Relaxed surfaces of AgHfTe (P4/nmm)

Miller indices refer to the conventional cell with roughly a = 4.0 Å, c = 8.4 Å. A slab's termination, or an adsorbate's site, needn't be the most stable one. Unless it was free, the lattice is the bulk crystal's, which may come from another functional.

A (001) slab (4 Ag, 4 Hf and 4 Te atoms, net moment 2.5 μB), relaxed in r2SCAN:
12
Lattice="3.9652 0 0 0 3.9652 0 0 0 29.7638" pbc="T T F"
Te 2.974 2.974 7.331
Hf 0.991 0.991 8.485
Ag 2.974 0.991 10.649
Ag 0.991 2.974 10.649
Hf 2.974 2.974 12.857
Te 0.991 0.991 13.802
Te 2.974 2.974 15.961
Hf 0.991 0.991 16.906
Ag 2.974 0.991 19.115
Ag 0.991 2.974 19.115
Hf 2.974 2.974 21.279
Te 0.991 0.991 22.433

A (001) slab with H added as an adsorbate (16 Ag, 1 H, 16 Hf and 16 Te atoms, net moment 7.3 μB), relaxed in r2SCAN with the first 24 atoms held:
49
Lattice="7.9304 0 0 0 7.9304 0 0 0 29.7638" pbc="T T F"
Te 2.974 2.974 6.081
Te 6.939 2.974 6.081
Te 2.974 6.939 6.081
Te 6.939 6.939 6.081
Hf 0.991 0.991 7.235
Hf 4.957 0.991 7.235
Hf 0.991 4.957 7.235
Hf 4.957 4.957 7.235
Ag 2.974 0.991 9.399
Ag 6.939 0.991 9.399
Ag 0.991 2.974 9.399
Ag 4.957 2.974 9.399
Ag 2.974 4.957 9.399
Ag 6.939 4.957 9.399
Ag 0.991 6.939 9.399
Ag 4.957 6.939 9.399
Hf 2.974 2.974 11.607
Hf 6.939 2.974 11.607
Hf 2.974 6.939 11.607
Hf 6.939 6.939 11.607
Te 0.991 0.991 12.552
Te 4.957 0.991 12.552
Te 0.991 4.957 12.552
Te 4.957 4.957 12.552
Te 2.964 2.974 14.712
Te 6.949 2.974 14.712
Te 2.983 6.939 14.7
Te 6.93 6.939 14.7
Hf 0.991 0.954 15.675
Hf 4.957 0.988 15.656
Hf 0.991 4.994 15.675
Hf 4.957 4.959 15.656
Ag 0.991 2.974 17.687
Ag 0.991 6.939 17.836
Ag 4.957 2.974 17.888
Ag 4.957 6.939 17.901
Ag 2.987 0.999 17.959
Ag 6.926 0.999 17.959
Ag 2.987 4.949 17.959
Ag 6.926 4.949 17.959
H 0.991 2.974 19.559
Hf 2.66 6.939 20.106
Hf 7.253 6.939 20.106
Hf 2.795 2.974 20.173
Hf 7.118 2.974 20.173
Te 4.957 0.969 20.926
Te 4.957 4.978 20.926
Te 0.991 0.985 21.581
Te 0.991 4.962 21.581

A (001) slab (16 Ag, 16 Hf and 16 Te atoms, net moment 6.7 μB), relaxed in r2SCAN with the first 24 atoms held:
48
Lattice="7.9304 0 0 0 7.9304 0 0 0 29.7638" pbc="T T F"
Te 2.974 2.974 6.081
Te 6.939 2.974 6.081
Te 2.974 6.939 6.081
Te 6.939 6.939 6.081
Hf 0.991 0.991 7.235
Hf 4.957 0.991 7.235
Hf 0.991 4.957 7.235
Hf 4.957 4.957 7.235
Ag 2.974 0.991 9.399
Ag 6.939 0.991 9.399
Ag 0.991 2.974 9.399
Ag 4.957 2.974 9.399
Ag 2.974 4.957 9.399
Ag 6.939 4.957 9.399
Ag 0.991 6.939 9.399
Ag 4.957 6.939 9.399
Hf 2.974 2.974 11.607
Hf 6.939 2.974 11.607
Hf 2.974 6.939 11.607
Hf 6.939 6.939 11.607
Te 0.991 0.991 12.552
Te 4.957 0.991 12.552
Te 0.991 4.957 12.552
Te 4.957 4.957 12.552
Te 2.967 2.974 14.705
Te 6.946 2.974 14.705
Te 2.958 6.939 14.705
Te 6.955 6.939 14.705
Hf 4.957 0.981 15.636
Hf 4.957 4.966 15.636
Hf 0.991 0.995 15.69
Hf 0.991 4.953 15.69
Ag 0.991 2.974 17.842
Ag 0.991 6.939 17.834
Ag 2.989 0.992 17.905
Ag 6.924 0.992 17.905
Ag 4.957 2.974 17.872
Ag 2.989 4.955 17.905
Ag 6.924 4.955 17.905
Ag 4.957 6.939 17.887
Hf 2.682 2.974 20.075
Hf 7.231 2.974 20.075
Hf 2.674 6.939 20.075
Hf 7.239 6.939 20.075
Te 4.957 0.995 20.793
Te 4.957 4.953 20.793
Te 0.991 0.993 21.506
Te 0.991 4.955 21.506

A (001) slab (16 Ag, 16 Hf and 16 Te atoms, net moment 6.1 μB), relaxed in r2SCAN with the first 24 atoms held:
48
Lattice="7.9304 0 0 0 7.9304 0 0 0 29.7638" pbc="T T F"
Te 2.974 2.974 6.081
Te 6.939 2.974 6.081
Te 2.974 6.939 6.081
Te 6.939 6.939 6.081
Hf 0.991 0.991 7.235
Hf 4.957 0.991 7.235
Hf 0.991 4.957 7.235
Hf 4.957 4.957 7.235
Ag 2.974 0.991 9.399
Ag 6.939 0.991 9.399
Ag 0.991 2.974 9.399
Ag 4.957 2.974 9.399
Ag 2.974 4.957 9.399
Ag 6.939 4.957 9.399
Ag 0.991 6.939 9.399
Ag 4.957 6.939 9.399
Hf 2.974 2.974 11.607
Hf 6.939 2.974 11.607
Hf 2.974 6.939 11.607
Hf 6.939 6.939 11.607
Te 0.991 0.991 12.552
Te 4.957 0.991 12.552
Te 0.991 4.957 12.552
Te 4.957 4.957 12.552
Te 2.99 2.974 14.705
Te 6.926 2.974 14.709
Te 2.991 6.939 14.705
Te 6.925 6.939 14.708
Hf 0.981 0.992 15.622
Hf 0.981 4.956 15.622
Hf 4.966 0.993 15.714
Hf 4.966 4.954 15.714
Ag 0.736 2.974 17.781
Ag 4.732 2.974 17.84
Ag 0.739 6.939 17.781
Ag 4.73 6.939 17.839
Ag 2.778 0.992 17.881
Ag 2.778 4.956 17.881
Ag 6.756 0.99 18.054
Ag 6.756 4.958 18.054
Hf 2.734 2.974 19.993
Hf 2.735 6.939 19.993
Hf 6.073 2.974 20.206
Hf 6.073 6.939 20.208
Te 0.366 0.991 20.792
Te 0.366 4.957 20.792
Te 4.329 0.991 21.543
Te 4.329 4.956 21.543
